Relaxed structures: Mo3Lu on amorphous HfO2

The learned potential PET-MAD made the oxide and the electrode by melting and quenching. DFT then relaxed the atoms toward forces of 0.1 eV/Å.

A periodic stack of oxide and electrode (Hf42Lu16Mo47O84), relaxed in r2SCAN:
189
Lattice="10.5 0 0 0 10.5 0 0 0 26.0031" pbc="T T T"
O 7.088 0.946 0.036
O 6.554 5.058 0.033
O 1.85 6.174 0.012
O 4.217 3.779 0.089
O 9.991 0.434 0.155
Hf 3.22 1.982 0.31
O 8.645 3.506 0.443
O 4.655 8.729 0.488
O 1.692 8.735 0.601
Hf 5.966 7.11 0.717
Hf 6.657 3.007 0.76
O 9.831 5.761 0.851
Hf 5.604 10.431 1.027
O 4.179 6.34 1.2
O 7.163 9.022 1.239
Hf 0.075 3.83 1.353
O 4.914 1.88 1.602
Hf 0.899 7.016 1.598
O 2.215 3.282 1.746
O 9.915 8.364 1.677
O 2.458 0.647 1.758
Hf 0.443 10.223 1.795
Hf 3.86 4.64 2.188
O 10.494 1.983 2.337
O 5.856 4.168 2.432
O 6.87 6.738 2.478
O 7.2 1.932 2.558
O 0.856 5.249 2.747
O 9.102 10.326 2.804
Hf 8.255 8.301 2.922
O 5.232 10.32 2.989
O 2.093 7.927 3.072
Hf 1.979 1.977 3.489
Hf 3.408 9.562 3.607
Hf 8.843 1.612 3.749
Hf 5.457 1.911 3.744
O 3.677 3.134 3.812
O 8.754 3.816 3.751
Hf 7.146 5.165 3.838
O 1.212 10.487 3.803
O 3.518 5.623 3.873
O 8.989 6.494 3.863
O 4.482 8.076 4.344
O 3.598 0.868 4.561
O 0.726 2.943 4.639
Hf 10.45 4.807 4.563
O 7.84 8.866 4.74
O 5.85 3.875 5.016
Hf 2.458 7.114 4.982
O 6.92 1.353 5.095
O 0.415 7.767 5.225
O 9.435 0.633 5.406
O 6.835 6.355 5.375
Hf 3.741 4.357 5.628
O 2.661 9.155 5.594
O 1.681 5.274 5.652
Hf 0.575 9.825 5.756
Hf 8.889 7.309 5.948
Hf 5.5 7.746 6.084
O 9.529 5.353 6.226
O 3.998 6.354 6.277
Hf 7.687 10.296 6.441
O 5.467 9.842 6.471
O 4.066 2.433 6.598
Hf 3.634 0.453 6.79
O 9.528 9.11 6.864
O 1.599 0.584 6.963
Lu 6.335 2.977 7.004
O 7.262 8.1 7.079
Lu 0.615 5.37 7.787
Mo 3.776 5.618 8.315
Mo 3.631 3.262 8.647
Mo 8.457 1.703 8.655
Mo 10.099 8.251 8.806
Mo 5.559 9.997 8.769
Lu 7.361 7.029 8.94
Lu 1.024 0.611 9.052
Mo 1.77 7.777 9.553
Mo 6.181 1.695 9.728
Mo 8.438 9.822 9.664
Mo 8.094 3.911 9.788
Mo 5.45 4.519 9.891
Mo 10.499 3.479 10.098
Mo 3.878 0.55 10.446
Mo 2.287 4.961 10.417
Lu 4.442 7.421 10.582
Mo 10.062 6.048 10.733
Mo 6.482 9.417 11.101
Lu 8.577 1.361 11.53
Mo 2.379 9.331 11.543
Mo 3.735 2.85 11.566
Mo 7.281 5.887 11.588
Mo 1.134 2.015 11.72
Mo 8.848 7.983 11.67
Mo 0.103 9.942 11.848
Mo 6.404 3.462 12.131
Mo 1.435 7.017 12.202
Mo 5.646 1.169 12.598
Mo 9.133 3.953 12.595
Mo 1.063 4.343 12.825
Lu 3.972 5.304 12.946
Mo 4.813 9.391 13.078
Mo 6.243 7.24 13.444
Mo 9.487 6.367 13.759
Lu 2.562 0.711 13.857
Lu 7.936 9.639 13.933
Mo 10.214 1.423 14.037
Mo 3.12 7.872 14.144
Mo 0.397 8.761 14.071
Mo 6.917 4.909 14.246
Mo 7.657 2.247 14.265
Mo 4.836 3.032 14.599
Mo 1.368 6.064 14.941
Mo 2.066 3.486 14.957
Mo 5.704 0.718 15.249
Mo 9.908 3.753 15.434
Mo 5.848 8.249 15.659
Mo 3.842 9.583 15.834
Mo 7.827 6.669 15.952
Lu 4.223 5.686 16.139
Mo 9.453 8.745 16.143
Mo 8.735 0.98 16.416
Mo 0.549 1.327 16.59
Lu 6.796 3.531 16.851
Mo 10.086 5.836 16.911
Lu 3.423 1.839 17.027
Lu 1.685 8.111 17.168
Mo 1.427 4.309 17.476
Lu 6.676 9.8 17.837
Lu 9.28 3.108 18.54
O 7.382 4.257 18.921
Hf 7.995 6.43 18.873
Lu 9.918 9.565 18.925
O 3.303 1.303 19.107
O 0.991 8.053 19.247
O 7.887 8.539 19.365
Hf 1.522 2.178 19.584
O 2.01 4.157 19.73
O 5.744 10.267 19.782
Hf 1.032 6.156 19.89
O 10.119 2.25 20.386
O 6.684 6.281 20.447
O 4.792 3.156 20.472
O 9.585 5.864 20.561
Hf 4.48 1.074 20.659
Hf 6.386 4.395 20.755
O 2.963 6.31 20.915
Hf 7.058 9.334 21.044
O 9.154 10.182 21.046
O 3.197 9.974 21.369
O 2.526 2.155 21.54
O 7.96 3.467 21.553
Hf 3.147 4.218 21.561
O 6.938 0.775 21.944
Hf 8.889 1.596 21.886
O 1.092 8.106 21.973
Hf 3.12 7.992 22.062
O 5.49 8.313 22.079
O 1.087 4.846 22.179
Hf 9.437 4.825 22.301
O 5.056 4.865 22.344
O 8.233 8.166 22.349
Hf 10.083 9.096 22.636
O 4.578 1.239 22.806
O 0.514 0.484 22.914
Hf 2.691 0.545 23.073
O 9.81 2.968 23.183
O 7.616 5.542 23.401
Hf 6.702 7.454 23.469
O 3.14 4.003 23.699
O 2.699 6.732 23.699
O 8.615 0.749 23.907
O 3.035 9.204 23.898
Hf 6.235 0.965 23.98
O 10.052 5.642 24.069
Hf 1.535 5.15 24.223
Hf 5.083 4.598 24.367
O 6.705 9.431 24.357
O 9.847 8.765 24.53
Hf 10.461 1.667 24.593
O 6.295 2.944 24.551
O 5.143 6.72 24.68
O 1.977 1.353 24.831
O 4.569 0.75 25.368
Hf 8.506 5.444 25.398
O 7.726 7.334 25.431
O 0.72 3.494 25.494
Hf 3.086 7.855 25.453
Hf 8.407 9.622 25.536

A periodic stack of oxide and electrode (Hf42Lu16Mo47O84), relaxed in r2SCAN:
189
Lattice="10.5 0 0 0 10.5 0 0 0 25.4243" pbc="T T T"
O 4.543 9.417 0.014
Hf 1.088 0.235 0.08
O 5.323 3.9 0.075
O 9.372 0.299 0.351
O 9.144 7.486 0.45
O 7.151 9.21 0.52
O 7.508 5.568 0.649
Hf 4.339 5.753 0.558
Hf 7.565 3.624 0.721
O 2.845 7.261 0.711
Hf 0.736 7.213 0.968
O 5.374 1.487 1.187
Hf 3.644 2.869 1.177
O 9.499 3.004 1.333
Hf 7.377 7.491 1.481
O 2.326 9.735 1.549
O 5.362 7.227 1.644
O 1.635 3.414 1.813
Hf 4.022 8.762 1.948
O 0.724 0.844 2.091
Hf 9.286 1.227 2.239
O 4.16 4.738 2.262
O 0.128 5.738 2.459
O 7.148 3.126 2.612
O 0.332 8.207 2.702
O 7.553 0.44 2.956
O 8.261 8.277 3.04
O 4.857 10.153 3.099
Hf 5.817 1.569 3.224
O 3.938 2.402 3.166
Hf 1.309 9.823 3.34
Hf 0.664 4.01 3.543
O 3.072 8.302 3.749
O 9.402 2.623 3.825
O 7.553 5.944 3.857
Hf 9.664 6.91 3.971
O 9.899 10.477 4.112
Hf 4.187 4.275 4.226
O 2.26 5.051 4.351
Hf 7.69 9.629 4.543
Hf 7.938 4.027 4.555
O 2.481 0.141 4.774
O 5.944 3.235 4.769
O 9.805 5.014 4.751
O 6.045 8.547 4.917
O 4.749 6.043 5.036
O 0.982 2.615 5.13
Hf 4.339 9.738 5.144
O 6.046 0.643 5.153
Hf 2.629 6.855 5.312
O 0.738 7.601 5.264
O 8.559 7.858 5.512
Hf 9.743 1.511 5.575
Hf 6.662 6.723 5.661
O 3.629 3.158 5.893
O 8.356 2.748 6.234
Hf 2.329 1.602 6.27
O 7.356 5.003 6.3
O 8.476 10.381 6.299
O 3.665 8.263 6.362
Hf 5.413 2.213 6.646
O 4.093 0.606 6.734
O 0.57 0.53 6.774
Lu 10.138 8.84 6.79
Mo 3.143 4.16 7.872
Lu 8.071 4.022 8.107
Lu 4.123 7.205 8.211
Lu 7.405 10.054 8.24
Lu 0.583 1 8.903
Mo 3.735 1.418 8.879
Lu 0.802 6.001 9.036
Mo 7.962 7.201 9.067
Mo 5.006 4.328 9.238
Mo 6.173 1.931 9.51
Mo 9.781 8.753 9.67
Mo 1.824 8.884 10.014
Mo 8.473 1.647 10.248
Mo 2.598 3.572 10.271
Mo 5.993 6.632 10.516
Mo 10.397 3.293 10.691
Lu 4.9 9.688 10.733
Mo 3.049 6.946 10.888
Mo 2.426 0.873 11.033
Mo 9.014 5.741 10.999
Mo 7.07 4.07 11.192
Mo 4.682 2.487 11.591
Mo 0.27 7.508 11.824
Lu 7.887 8.59 11.849
Mo 4.482 5.235 12.078
Lu 10.151 0.364 12.177
Mo 1.123 4.979 12.152
Mo 6.876 1.484 12.359
Mo 2.268 9.024 12.763
Mo 7.037 5.957 12.988
Mo 4.82 7.934 13.029
Mo 1.506 2.436 13.067
Mo 3.674 0.58 13.246
Lu 9.055 3.44 13.321
Mo 2.361 6.52 13.592
Mo 3.538 3.634 13.866
Mo 6.223 9.93 13.856
Mo 6.16 3.816 13.982
Mo 9.654 6.255 14.055
Mo 10.027 8.582 14.229
Mo 8.472 0.283 14.708
Mo 4.612 6.248 14.847
Mo 5.434 1.64 14.903
Mo 7.045 7.868 14.896
Mo 1.251 10.303 14.854
Mo 1.385 4.537 15.075
Mo 10.377 1.895 15.381
Mo 4.142 9.387 15.48
Mo 2.737 1.893 15.698
Mo 7.064 5.528 15.779
Mo 9.381 4.323 16.125
Mo 7.479 2.384 16.195
Lu 1.825 7.54 16.174
Mo 6.837 10.291 16.703
Lu 4.389 4.034 16.908
Lu 9.02 8.176 17.062
Mo 0.903 3.338 17.208
Mo 1.978 0.176 17.302
Mo 4.501 0.46 17.382
Lu 5.383 7.637 17.639
O 1.081 7.293 18.112
Lu 9.554 1.06 18.172
Lu 8.08 5.187 18.542
O 3.486 5.496 18.654
O 8.576 7.374 19.077
O 0.984 0.529 19.199
Hf 1.541 5.57 19.158
O 1.295 3.438 19.375
Hf 0.859 8.897 19.391
O 4.359 3.114 19.567
O 6.867 3.705 19.607
Hf 6.127 1.692 19.725
Hf 2.632 1.841 19.714
O 8.128 1.034 19.764
O 4.951 7.64 19.757
Hf 5.058 5.074 19.875
Hf 7.861 9.49 19.931
O 9.51 4.724 20.131
Hf 4.276 9.398 20.445
O 0.6 7.052 20.521
O 6.084 10.297 20.546
O 7.017 5.833 20.818
O 9.848 9.152 20.815
O 2.203 9.129 20.931
Hf 9.16 6.923 21.043
O 3.746 0.873 21.216
O 2.007 5.063 21.153
Hf 0.45 3.724 21.471
Hf 7.832 4.01 21.467
O 7.506 8.171 21.474
O 1.577 2.046 21.594
O 4.545 5.641 21.714
O 6.451 2.525 21.79
O 9.267 2.6 22.065
O 9.298 5.311 22.387
Hf 6.11 6.953 22.4
O 4.753 8.587 22.435
Hf 0.79 8.84 22.497
Hf 2.954 1.483 23.012
O 3.763 3.391 22.996
Hf 2.838 5.303 22.97
O 9.72 7.659 23.091
O 6.869 4.77 23.209
O 2.086 7.276 23.177
O 1.172 4.13 23.324
O 10.103 10.322 23.297
Hf 5.652 3.11 23.525
O 2.301 10.047 23.608
O 4.894 1.16 23.721
O 7.594 10.477 23.709
Hf 9.03 1.569 23.77
O 7.345 7.348 23.98
Hf 3.574 8.379 24.008
O 4.541 6.522 24.076
Hf 8.821 5.88 24.278
O 0.407 1.92 24.49
Hf 8.814 9.038 24.474
O 9.056 3.828 24.579
O 7.181 2.151 24.749
Hf 6.068 0.272 25.097
O 0.59 8.797 25.088
O 0.215 5.721 25.157
O 2.708 1.662 25.279
O 2.791 4.602 25.266
Hf 0.681 3.761 25.364

A periodic stack of oxide and electrode (Hf42Lu16Mo47O84), relaxed in r2SCAN:
189
Lattice="10.5 0 0 0 10.5 0 0 0 25.6611" pbc="T T T"
Hf 3.301 9.409 0.006
Hf 8.219 9.516 0.058
O 9.694 8.119 0.356
Hf 5.508 6.9 0.702
O 2.021 0.324 0.856
O 4.568 3.15 1
O 2.12 5.276 1.078
O 7.049 0.859 1.176
O 10.034 5.289 1.179
O 6.724 8.641 1.227
O 4.534 0.352 1.262
O 7.186 5.827 1.26
O 3.954 8.148 1.471
O 0.037 2.315 1.578
O 8.068 3.454 1.628
O 1.372 7.75 1.652
O 9.217 10.152 1.838
O 4.518 5.821 2.247
Hf 8.676 1.627 2.29
Hf 0.778 4.196 2.393
O 2.429 2.952 2.617
Hf 10.307 8.588 2.628
Hf 6.075 10.081 2.569
Hf 2.98 0.924 2.684
Hf 4.385 3.854 2.929
Hf 2.879 7.063 2.917
Hf 7.914 5.087 3.003
O 9.061 7.06 3.216
O 1.452 10.39 3.353
O 6.305 3.828 3.623
O 1.665 5.566 3.64
O 4.314 9.963 3.627
O 7.079 1.052 3.666
O 9.608 4.035 3.723
O 4.461 1.994 3.83
O 9.592 1.302 4.03
O 6.842 9.023 4.201
O 1.407 8.038 4.261
O 9.641 9.29 4.498
O 7.033 6.086 4.617
O 4.115 7.351 4.562
O 3.818 4.483 4.899
Hf 8.213 7.666 5.007
Hf 8.21 0.213 5.281
O 1.462 1.855 5.313
Hf 5.97 2.356 5.256
Hf 1.026 10.199 5.296
Hf 9.987 2.746 5.422
Hf 4.734 9.167 5.458
Hf 1.167 6.429 5.583
Hf 5.212 5.868 5.68
O 7.969 2.245 5.818
O 0.729 4.376 5.779
O 6.137 0.242 6.078
O 9.797 6.871 6.055
O 2.916 9.907 6.088
Hf 2.623 3.29 6.17
O 6.068 4.132 6.355
O 9.985 0.677 6.455
O 5.87 7.742 6.518
O 8.277 9.051 6.602
O 4.343 2.23 6.683
Lu 9.922 8.198 7.846
Mo 2.601 8.59 7.841
Mo 0.278 4.561 7.858
Lu 6.742 9.549 8.038
Mo 3.427 0.718 8.18
Lu 5.218 3.687 8.2
Mo 2.586 5.943 8.225
Mo 4.729 7.266 8.288
Lu 10.181 1.464 8.488
Mo 1.959 3.427 9.004
Mo 8.897 5.528 9.276
Mo 4.413 9.666 9.835
Mo 1.383 9.593 9.86
Mo 0.554 6.389 10.126
Mo 8.268 7.788 10.15
Mo 2.673 1.371 10.321
Mo 6.095 6.466 10.3
Mo 5.832 1.056 10.421
Mo 8.471 10.384 10.483
Mo 0.194 3.953 10.81
Lu 7.601 3.202 10.871
Lu 4.148 4.128 10.982
Lu 3.173 7.224 11.249
Mo 10.431 1.13 11.424
Mo 0.104 8.532 11.692
Lu 8.611 5.948 12.224
Lu 6.172 8.793 12.185
Mo 2.398 9.888 12.363
Mo 4.442 1.012 12.563
Lu 2.083 2.637 12.931
Mo 5.645 5.825 12.863
Lu 7.803 1.011 13.136
Mo 0.973 5.738 13.053
Mo 9.892 3.269 13.245
Mo 5.507 3.091 13.439
Mo 0.237 0.344 13.789
Mo 3.391 5.279 13.883
Mo 1.68 7.952 14.222
Mo 7.7 4.074 14.313
Lu 9.133 8.3 14.258
Mo 2.684 0.098 14.831
Mo 6.789 6.675 14.846
Mo 4.215 7.59 14.813
Lu 5.457 10.304 15.041
Mo 10.06 5.537 15.116
Mo 3.914 2.503 15.362
Mo 9.652 2.191 15.538
Mo 1.243 3.591 15.639
Mo 8.266 0.147 15.784
Mo 5.208 4.959 15.762
Mo 6.689 2.339 15.946
Mo 2.217 5.941 16.099
Mo 0.262 9.838 16.159
Mo 0.372 7.486 16.87
Mo 3.107 8.644 16.915
Mo 1.864 1.221 17.053
Lu 6.587 8.525 17.238
Lu 8.016 4.892 17.293
Mo 4.274 0.799 17.669
Mo 3.126 3.84 17.68
Mo 4.323 6.521 17.7
Mo 5.42 3.147 17.918
Lu 9.118 1.193 18.381
O 0.066 7.552 18.896
Hf 1.029 9.472 18.887
O 1.019 1.155 19.149
O 7.347 8.496 19.143
O 8.155 5.477 19.386
O 7.427 0.673 19.638
O 6.587 3.352 19.641
O 2.513 3.535 19.669
Hf 2.912 1.577 19.833
O 4.618 0.05 19.894
O 9.472 2.716 19.873
O 9.806 10.132 19.927
O 4.567 6.722 19.983
Hf 6.742 6.826 20.078
Hf 3.952 8.706 20.279
Hf 5.907 1.648 20.55
Hf 3.277 5.152 20.525
O 1.848 8.37 20.673
Hf 8.189 3.985 20.837
Hf 0.131 6.977 20.797
Hf 7.974 9.648 20.814
O 8.557 7.624 21.141
Hf 0.015 1.499 21.193
O 1.567 5.657 21.314
O 6.04 8.435 21.389
O 1.892 0.427 21.47
O 4.104 1.977 21.53
O 9.615 5.343 21.783
O 6.982 5.604 21.823
O 6.674 0.326 22.077
O 6.809 2.897 22.119
O 4.36 4.798 22.078
O 9.229 0.3 22.208
O 1.385 2.801 22.248
O 9.318 2.86 22.372
O 3.71 9.004 22.36
O 0.066 7.921 22.612
Hf 1.674 9.118 22.739
Hf 2.922 1.672 23.149
Hf 0.355 4.333 23.127
Hf 8.42 6.772 23.055
Hf 5.847 4.393 23.316
Hf 5.641 9.319 23.265
Hf 7.991 1.49 23.363
O 1.451 0.296 23.9
O 7.602 8.428 23.864
O 4.496 2.923 24.06
O 1.787 5.299 24.226
O 4.184 0.324 24.299
O 7.316 5.515 24.257
O 9.772 5.894 24.326
O 6.712 0.208 24.503
O 1.986 8.223 24.646
O 7.093 2.927 24.739
O 10.03 3.322 24.753
O 4.954 8.282 24.834
O 9.253 0.685 24.93
O 2.125 2.639 24.851
O 4.809 5.494 24.962
Hf 3.234 4.305 25.334
Hf 0.578 1.473 25.481
Hf 5.506 1.643 25.543
Hf 8.496 4.483 25.592
Hf 0.742 6.689 25.613
